Relaxed structures: amorphous Zr48Ta29Al18Si5 oxide

A learned potential made each cell by melting and quenching, and DFT then relaxed it at 0 K.

A cell of the glass, with its volume free (Al6O68SiTa10Zr16), relaxed in r2SCAN+rVV10:
101
Lattice="11.0314 0 0 0 11.0314 0 0 0 11.0314" pbc="T T T"
O 0.41 6.889 0.041
Zr 5.934 0.262 0.076
Zr 9.844 5.152 0.08
Ta 3.681 3.636 0.363
O 8.691 3.386 0.529
O 7.784 10.795 0.712
O 8.824 6.793 0.879
O 2.85 5.168 1.033
O 10.97 2.393 1.333
Zr 8.722 1.458 1.413
O 6.494 1.875 1.365
Ta 10.78 10.022 1.41
O 1.528 10.659 1.366
O 4.596 0.048 1.681
Zr 1.474 6.519 1.698
O 6.056 6.918 1.921
O 3.188 7.93 1.882
O 3.769 2.674 1.958
O 0.012 5.023 1.955
O 0.314 8.401 2.309
Ta 7.889 6.99 2.408
O 9.805 0.019 2.54
O 7.862 9.013 2.492
Zr 3.055 9.889 2.46
O 7.855 5.065 2.755
Al 4.66 7.413 2.793
Ta 5.209 1.689 2.857
Zr 10.893 3.229 3.117
O 8.802 2.491 3.198
O 5.01 9.123 3.296
O 6.004 3.209 3.499
O 1.648 6.656 3.736
O 6.571 0.493 3.775
O 9.343 7.016 3.766
O 0.998 1.672 3.937
Ta 6.808 9.534 3.878
Ta 7.715 3.922 4.176
O 3.788 1.206 4.251
O 1.516 4.037 4.265
O 4.313 6.519 4.27
Zr 11.005 7.651 4.436
O 2.591 9.765 4.353
O 6.851 7.705 4.466
O 10.855 9.634 4.68
O 9.634 4.151 4.775
Ta 2.335 2.345 5.057
Zr 2.74 5.536 5.102
O 6.621 5.134 5.221
O 8.163 9.926 5.284
O 3.72 3.745 5.425
O 6.948 2.698 5.767
Zr 7.316 0.762 5.944
Zr 3.562 10.473 5.923
O 5.626 10.52 5.902
O 0.722 5.876 6.032
Zr 5.818 6.971 6.006
O 9.324 0.944 6.121
Al 10.703 4.43 6.119
Ta 9.879 9.899 6.253
O 0.519 2.911 6.512
O 10.366 7.988 6.467
O 4.383 8.545 6.471
O 2.691 1.253 6.611
O 3.853 6.123 6.843
Zr 5.714 3.957 6.874
O 0.364 10.986 6.981
Al 10.621 1.55 7.156
O 6.853 8.303 7.179
O 9.662 5.225 7.335
O 2.287 9.377 7.333
O 6.515 5.787 7.565
Al 10.894 6.659 7.586
O 7.198 0.062 7.799
Ta 3.163 7.697 7.864
O 4.349 3.178 8.01
Ta 5.83 9.62 7.985
O 4.329 10.919 8.128
O 7.237 3.535 8.217
Al 8.087 5.167 8.158
O 9.515 9.793 8.193
O 1.546 6.849 8.271
Al 1.166 10.273 8.405
Zr 3.434 1.61 8.764
O 10.01 1.602 8.79
O 10.003 7.104 9.066
O 4.439 8.265 9.061
O 1.595 0.743 9.223
O 0.901 9.084 9.625
Zr 8.648 10.844 9.635
O 6.551 9.825 9.768
O 10.958 4.052 9.931
O 8.163 5.157 9.888
O 7.425 1.46 10.028
Si 10.782 8.053 10.101
O 2.371 2.944 10.208
Zr 0.316 2.153 10.311
Zr 7.066 3.424 10.295
O 4.648 1.708 10.387
O 5.321 4.299 10.842
O 10.13 0.503 11.023
O 9.814 9.061 10.978

A cell of the glass, with its volume free (Al6O70Si2Ta10Zr16), relaxed in r2SCAN+rVV10:
104
Lattice="11.1192 0 0 0 11.1192 0 0 0 11.1192" pbc="T T T"
O 7.036 9.263 0.01
O 8.022 0.831 0.072
O 3.952 8.675 0.195
O 2.261 4.192 0.305
O 8.233 3.629 0.464
Ta 2.176 2.264 0.605
O 10.848 4.274 0.598
Al 8.453 10.25 0.592
Zr 9.854 2.313 0.786
O 5.259 0.154 0.982
O 10.215 0.072 1.115
Si 7.455 4.942 1.095
O 1.828 6.777 1.25
O 2.754 0.498 1.291
O 4.454 5.532 1.409
O 10.205 8.332 1.352
Ta 0.247 9.746 1.42
Al 1.059 5.186 1.504
O 8.403 6.141 1.547
O 3.993 2.876 1.551
Zr 3.6 7.368 1.662
O 0.654 2.224 1.787
O 8.111 10.157 2.306
O 6.587 4.399 2.386
Al 9.678 6.94 2.421
Zr 4.566 1.091 2.603
O 9.339 2.873 2.689
O 11.052 5.91 2.81
O 6.371 1.787 2.9
O 1.842 4.293 3.012
O 3.677 8.767 3.103
O 1.033 9.702 3.107
Zr 4.209 4.334 3.199
O 6.345 8.378 3.477
Zr 0.079 3.074 3.617
O 3.49 6.105 3.717
Zr 7.544 3.095 3.789
O 9.149 7.912 3.831
Ta 7.998 9.358 3.926
O 0.495 1.227 4.114
O 3.539 2.278 4.141
O 4.708 11.071 4.252
Zr 1.594 5.924 4.509
Ta 4.908 9.157 4.464
O 5.494 4.157 4.747
Si 1.3 9.4 4.72
O 8.809 11.025 4.807
O 1.362 7.814 4.908
O 0.136 4.557 5.092
O 8.079 4.73 5.123
O 9.749 2.603 5.184
O 2.577 10.223 5.269
O 6.702 9.853 5.39
O 11.103 9.946 5.513
Ta 10.587 0.653 5.62
O 7.088 2.348 5.644
Zr 3.377 0.95 5.657
O 4.447 8.277 5.981
Ta 9.718 4.274 6.289
O 2.427 5.229 6.282
Zr 7.321 0.473 6.354
Ta 6.459 4.48 6.386
O 1.112 1.115 6.577
O 5.249 0.63 6.751
O 10.113 6.195 6.786
O 5.776 6.106 6.888
O 9.334 0.894 7.076
O 3.318 1.986 7.402
Al 4.78 7.46 7.465
O 8.099 4.358 7.562
O 10.57 3.453 7.685
O 5.721 3.565 7.881
Ta 2.486 5.421 8.141
O 3.207 7.137 8.143
O 7.654 10.381 8.082
Zr 1.642 1.508 8.538
Zr 5.026 1.73 8.465
Ta 10.153 6.861 8.509
O 7.315 1.724 8.581
O 1.75 3.595 8.633
O 5.685 8.337 8.649
O 0.097 8.418 8.639
O 8.421 7.589 8.745
O 0.012 0.164 8.877
O 0.818 5.915 9.007
O 2.498 10.659 9.001
Zr 9.106 0.54 9.072
O 3.95 4.886 9.275
Ta 7.279 8.974 9.307
Al 0.912 9.812 9.264
Zr 7.654 3.623 9.471
O 9.508 5.333 9.529
O 5.376 0.056 9.652
Zr 0.019 4.052 9.669
O 9.474 2.552 9.814
O 3.29 1.842 10.109
O 9.178 9.902 10.094
O 0.703 2.072 10.443
O 5.857 2.617 10.451
O 6.521 5.125 10.825
Zr 3.679 10.502 10.789
Al 6.292 0.938 10.942
Zr 4.559 4.231 10.984
O 1.319 9.653 11.015

A cell of the glass, with its volume free (Al6O70Si2Ta10Zr16), relaxed in r2SCAN+rVV10:
104
Lattice="10.9352 0 0 0 10.9352 0 0 0 10.9352" pbc="T T T"
O 3.005 10.02 0.106
O 10.868 8.465 0.171
Zr 4.602 0.464 0.335
O 10.17 5.132 0.405
O 9.229 10.632 0.779
Al 1.766 0.179 0.932
O 8.872 2.196 0.933
O 5.506 2.231 1.043
O 1.622 4.229 0.998
O 7.147 4.457 0.954
O 8.021 6.849 0.956
O 4.183 5.456 1.128
Zr 5.839 6.511 1.1
Zr 3.562 3.621 1.167
O 2.891 1.504 1.304
O 2.249 7.944 1.567
Ta 7.172 2.735 1.829
Ta 0.397 8.273 2.031
O 5.226 10.616 2.012
O 0.727 10.374 2.136
Ta 10.93 4.293 2.241
O 6.395 8.287 2.329
Al 8.089 7.812 2.427
Zr 9.798 0.704 2.451
O 0.28 2.315 2.612
O 0.198 6.385 2.559
O 9.525 8.766 2.707
O 9.148 4.256 2.879
O 7.823 1.244 3.084
O 5.813 5.862 3.075
O 3.819 3.766 3.258
O 6.618 3.466 3.405
Ta 5.616 9.661 3.571
O 1.133 4.425 3.746
Si 4.546 5.185 3.869
O 8.339 6.918 3.911
O 0.962 8.421 3.928
Zr 2.157 2.455 4.127
O 3.312 6.177 4.07
Zr 7.712 5.041 4.185
O 4.07 8.937 4.189
O 9.547 10.858 4.252
O 2.782 0.541 4.424
O 7.35 9.488 4.514
Zr 1.391 6.375 4.572
O 5.516 0.303 4.828
Zr 9.504 8.683 4.974
Zr 2.256 9.554 5.137
Zr 7.731 0.564 5.187
O 5.406 4.858 5.245
O 0.964 2.519 5.589
O 3.754 2.547 5.668
O 8.914 4.643 5.676
O 10.617 7.065 5.699
Al 4.066 0.752 5.846
O 0.411 10.12 5.844
O 6.905 2.486 5.893
Al 5.342 3.287 6.015
O 2.283 7.763 6.1
O 1.503 5.24 6.282
O 9.221 1.564 6.43
O 8.385 7.575 6.492
O 8.924 9.972 6.552
O 3.13 10.457 6.82
Al 0.863 3.691 6.852
Zr 9.574 6.012 7.144
Ta 10.477 0.255 7.17
O 6.681 10.662 7.194
Zr 8.276 3.168 7.394
O 4.816 1.38 7.504
O 7.328 5.022 7.459
O 5.083 3.852 7.69
O 10.252 3.912 7.651
O 5.981 7.573 7.749
Zr 7.517 8.863 7.728
O 1.104 1.11 7.753
Zr 2.109 6.743 7.799
O 3.874 5.977 8.102
Ta 5.746 5.797 8.228
Si 6.138 0.773 8.305
O 1.983 3.676 8.273
O 0.097 9.706 8.402
Ta 3.648 2.809 8.525
O 0.304 6.114 8.489
O 7.124 1.987 8.602
Zr 2.097 10.57 8.792
O 2.515 8.537 8.945
O 9.536 0.784 9.097
O 8.763 6.45 9.076
O 8.437 9.133 9.438
O 3.294 1.181 9.502
O 8.632 3.707 9.612
O 5.753 0.02 9.688
Zr 0.766 4.621 9.969
O 6.328 5.793 10.009
O 4.042 3.593 10.1
O 2.243 6.243 10.141
Ta 9.976 9.961 10.15
Al 9.499 2.222 10.19
O 0.19 2.809 10.26
O 0.787 0.099 10.427
Ta 8.394 5.402 10.547
Ta 2.953 7.882 10.758
O 4.777 7.853 10.898

A cell of the glass, with its volume free (Al6O65Si2Ta8Zr16), relaxed in r2SCAN+rVV10:
97
Lattice="10.7211 0 0 0 10.7211 0 0 0 10.7211" pbc="T T T"
Zr 2.593 4.242 0.016
O 9.286 9.539 0.008
O 7.303 3.74 0.094
O 3.437 2.244 0.233
Zr 9.478 3.82 0.187
Ta 6.889 5.781 0.236
O 8.17 0.876 0.364
O 0.973 10.567 0.547
Zr 4.605 8.615 0.703
O 7.678 7.469 0.847
O 10.474 2.105 1.049
O 6.394 9.74 1.021
Zr 1.351 8.782 1.439
O 3.533 10.35 1.458
O 5.635 1.413 1.659
O 2.115 4.96 1.761
O 2.975 7.627 1.821
Al 7.284 0.527 1.884
O 10.286 8.093 1.945
O 6.551 5.234 2.038
O 9.313 4.106 2.221
Al 7.247 8.435 2.299
O 7.959 2.004 2.586
O 8.145 9.915 2.727
O 5.507 8.306 2.763
Ta 9.983 2.071 2.922
Ta 4.435 0.454 2.993
O 10.386 0.288 3.311
Zr 7.533 3.921 3.257
Zr 2.15 6.209 3.307
O 3.45 1.884 3.42
O 0.682 2.971 3.715
O 8.178 7.646 3.665
O 1.259 8.687 3.652
Zr 9.701 9.12 3.815
O 6.057 0.314 3.991
O 3.149 4.564 4.233
O 3.655 9.741 4.226
Al 4.869 8.182 4.413
O 5.828 3.888 4.499
O 8.892 2.647 4.56
O 3.634 6.924 4.566
O 0.686 5.956 4.709
Zr 2.261 2.716 4.903
O 8.276 5.016 4.92
O 6.023 6.642 4.978
Al 7.807 6.702 5.082
Ta 4.726 5.209 5.16
O 1.717 0.732 5.302
Ta 1.856 9.657 5.281
Al 6.67 10.372 5.498
O 8.351 9.925 5.632
O 0.036 9.235 5.821
O 5.541 9.01 5.864
Ta 8.987 3.546 6.19
O 3.734 2.358 6.278
Si 0.782 5.462 6.252
O 1.557 4.02 6.38
O 8.67 7.433 6.389
O 10.295 2.306 6.702
O 6.072 0.425 6.966
O 10.104 4.951 7.02
O 4.523 5.085 7.011
O 2.634 9.199 6.975
O 7.54 3.008 7.164
O 1.503 6.552 7.163
Ta 9.225 9.013 7.272
Zr 4.595 9.609 7.665
Al 6.541 1.825 7.889
Si 3.772 2.318 7.865
O 4.207 7.544 8.112
Zr 0.6 3.035 8.273
O 3.668 0.73 8.394
O 5.19 2.877 8.429
O 10.711 8.457 8.427
O 8.832 10.672 8.368
O 2.655 3.214 8.624
Zr 1.97 7.688 8.713
Ta 4.709 5.843 8.789
O 8.144 8.276 8.801
O 6.559 5.659 8.973
O 1.046 1.185 9.099
O 9.548 2.57 9.31
O 5.482 9.348 9.412
O 6.427 1.134 9.488
O 2.855 5.933 9.543
Zr 7.383 9.997 9.842
O 0.647 4.241 10.025
O 2.97 9.167 9.987
Zr 10.02 0.675 10.225
Zr 2.609 0.51 10.269
Zr 9.609 7.662 10.33
O 4.717 4.464 10.437
O 8.867 5.712 10.405
O 0.916 7.509 10.541
Zr 5.618 2.584 10.655
O 5.238 6.884 10.678

A cell of the glass, with its volume free (Al6O68SiTa10Zr16), relaxed in r2SCAN+rVV10:
101
Lattice="10.6638 0 0 0 10.6638 0 0 0 10.6638" pbc="T T T"
O 5.825 8.053 0.09
O 2.028 10.576 0.139
O 2.072 2.936 0.236
O 8.67 3.634 0.198
O 4.888 3.326 0.333
O 2.177 6.847 0.499
Zr 0.028 4.052 0.705
Zr 4.197 7.103 0.744
Ta 6.866 3.606 0.795
Ta 0.398 7.374 0.815
O 10.012 8.965 0.885
O 9.93 5.959 0.988
O 0.061 1.784 1.275
Ta 3.288 3.471 1.643
O 3.465 8.894 1.725
O 4.077 5.318 1.762
Ta 4.581 10.466 1.81
O 3.964 1.537 1.929
O 7.062 2.112 1.947
O 6.875 4.899 2.15
O 1.608 4.596 2.161
O 8.059 8.226 2.377
O 5.287 7.431 2.624
O 0.946 7.857 2.62
O 9.86 4.049 2.668
O 6.3 10.266 2.657
O 9.257 0.257 2.876
Al 0.212 1.152 2.984
O 1.85 2.369 3.009
Al 7.611 0.883 3.065
Zr 9.828 8.91 3.209
O 4.214 3.497 3.373
Zr 5.15 5.425 3.614
Ta 6.707 8.248 3.633
O 0.998 10.32 3.632
O 3.77 10.4 3.626
Zr 8.402 5.074 3.714
Zr 2.522 8.67 3.725
Ta 0.81 3.964 3.871
O 9.52 6.745 3.921
Zr 3.41 1.699 4.339
O 6.858 6.483 4.321
O 10.548 2.267 4.366
O 3.497 6.833 4.451
O 6.97 3.95 4.595
O 1.29 5.692 4.703
O 8.307 9.132 4.694
O 7.606 1.242 4.808
O 9.807 4.409 5.221
O 0.432 8.434 5.159
O 2.31 3.541 5.253
O 5.816 8.902 5.311
O 4.616 4.916 5.508
O 4.864 1.936 5.582
O 2.876 9.172 5.675
Zr 10.279 6.643 5.787
Ta 2.884 5.409 5.891
O 2.225 1.115 5.984
Al 9.91 2.57 6.035
Zr 6.58 2.727 6.08
O 10.055 0.719 6.185
Zr 1 10.099 6.229
Zr 8.283 10.432 6.199
O 8.484 6.539 6.569
Zr 4.515 8.498 6.685
Al 2.228 2.506 7.148
O 0.556 3.116 7.11
O 6.758 0.625 7.228
O 8.497 2.576 7.174
O 3.321 6.832 7.188
O 0.915 5.841 7.29
O 9.539 9.181 7.357
O 6.231 4.34 7.453
O 3.082 4.08 7.618
O 1.703 9.505 8.01
O 4.56 10.119 7.959
Zr 7.516 5.835 8.105
O 6.024 7.629 8.078
Al 0.22 4.42 8.272
O 4.818 2.105 8.458
O 9.12 4.687 8.47
O 2.172 1.379 8.66
Ta 5.993 0.755 8.949
Al 8.696 2.974 9.016
Zr 4.796 4.106 8.973
Zr 2.155 6.605 8.971
Ta 3.019 10.125 9.208
Zr 9.513 9.095 9.361
O 7.282 9.773 9.351
O 10.131 0.314 9.507
O 10.487 2.875 9.462
O 8.122 7.413 9.468
O 0.387 7.749 9.51
Si 6.699 8.239 9.451
O 7.247 2.034 9.614
O 3.35 8.325 9.593
O 0.991 5.076 9.728
O 3.92 5.776 9.701
O 6.566 4.866 9.877
Ta 0.867 1.35 10.24
O 4.781 0.054 10.461

A cell of the glass, with its volume free (Al6O70Si2Ta10Zr16), relaxed in r2SCAN+rVV10:
104
Lattice="10.9006 0 0 0 10.9006 0 0 0 10.9006" pbc="T T T"
O 4.291 0.103 0.097
O 6.146 2.212 0.295
O 1.475 4.754 0.445
O 1.64 10.601 0.427
Ta 1.845 8.645 0.623
Si 7.644 2.63 0.7
O 3.659 2.703 0.8
O 10.348 3.141 0.826
O 7.752 4.209 0.875
O 7.814 6.638 0.966
Zr 8.606 10.374 1.218
O 9.8 8.865 1.403
O 6.422 10.363 1.418
O 10.317 0.743 1.499
O 10.345 5.866 1.481
O 2.276 6.936 1.604
Zr 4.775 1.251 1.672
O 8.154 1.772 1.976
Al 8.619 5.328 1.96
O 5.753 5.283 2.169
Zr 1.26 0.337 2.443
Al 9.782 2.472 2.411
Ta 1.158 5.777 2.447
O 5.529 7.836 2.521
O 1.573 9.194 2.541
O 2.927 1.34 2.703
O 4.413 10.311 2.929
O 9.311 4.06 3.071
Ta 6.13 9.477 3.181
O 1.808 4.246 3.339
O 8.083 9.972 3.253
O 0.206 1.973 3.473
O 8.047 6.008 3.471
Ta 6.098 6.309 3.64
O 5.551 1.684 3.703
O 1.05 6.846 3.998
O 7.033 8.11 4.515
O 1.658 10.899 4.488
Zr 3.779 0.508 4.598
O 4.494 6.15 4.642
O 10.248 9.112 4.611
Zr 1.565 8.899 4.674
Ta 1.212 2.99 4.767
Ta 8.75 4.869 4.954
O 6.076 10.337 4.959
O 8.158 2.957 5.118
O 10.737 4.357 5.091
Ta 8.529 9.343 5.132
O 3.018 2.424 5.208
Zr 6.817 1.55 5.327
O 8.63 0.363 5.385
O 3.525 9.431 5.441
O 6.852 5.303 5.458
O 9.588 6.483 5.56
Zr 0.723 6.025 6.049
O 0.165 1.941 6.159
O 4.852 0.934 6.342
Si 4.236 6.199 6.261
O 2.67 6.356 6.397
O 0.941 8.183 6.4
O 1.617 3.945 6.554
Al 9.715 0.877 6.83
Zr 5.171 9.392 6.752
O 5.068 7.445 6.878
O 6.271 2.835 6.994
O 4.804 4.829 6.979
O 7.343 9.3 7.038
Zr 4.071 2.792 7.14
Al 6.689 4.609 7.208
O 8.54 4.662 7.212
O 9.858 10.006 7.294
O 2.474 1.358 7.617
O 8.116 0.996 7.762
Ta 1.103 2.643 7.931
O 0.081 6.298 7.927
Zr 0.267 8.525 8.229
O 10.577 1.385 8.37
Al 9.724 5.15 8.389
O 2.776 3.76 8.613
O 4.465 9.816 8.59
Ta 8.26 9.972 8.688
O 1.624 9.841 8.781
O 4.63 1.909 8.908
O 9.196 8.193 8.851
Zr 6.661 2.033 8.963
O 10.828 3.842 9.116
O 6.598 4.363 9.092
Zr 2.97 0.25 9.427
O 6.635 10.833 9.377
O 1.616 2.004 9.957
O 9.436 5.635 10.034
O 5.882 7.36 10.066
O 9.515 10.685 10.084
O 8.431 2.183 10.227
O 0.545 7.872 10.348
Zr 10.527 1.526 10.393
Zr 5.504 9.306 10.442
Ta 2.952 3.878 10.514
O 4.217 5.177 10.637
O 7.74 9.086 10.593
Al 10.671 4.632 10.838
Zr 6.198 5.58 10.82
O 3.512 8.598 10.832
Zr 9.245 7.582 10.855
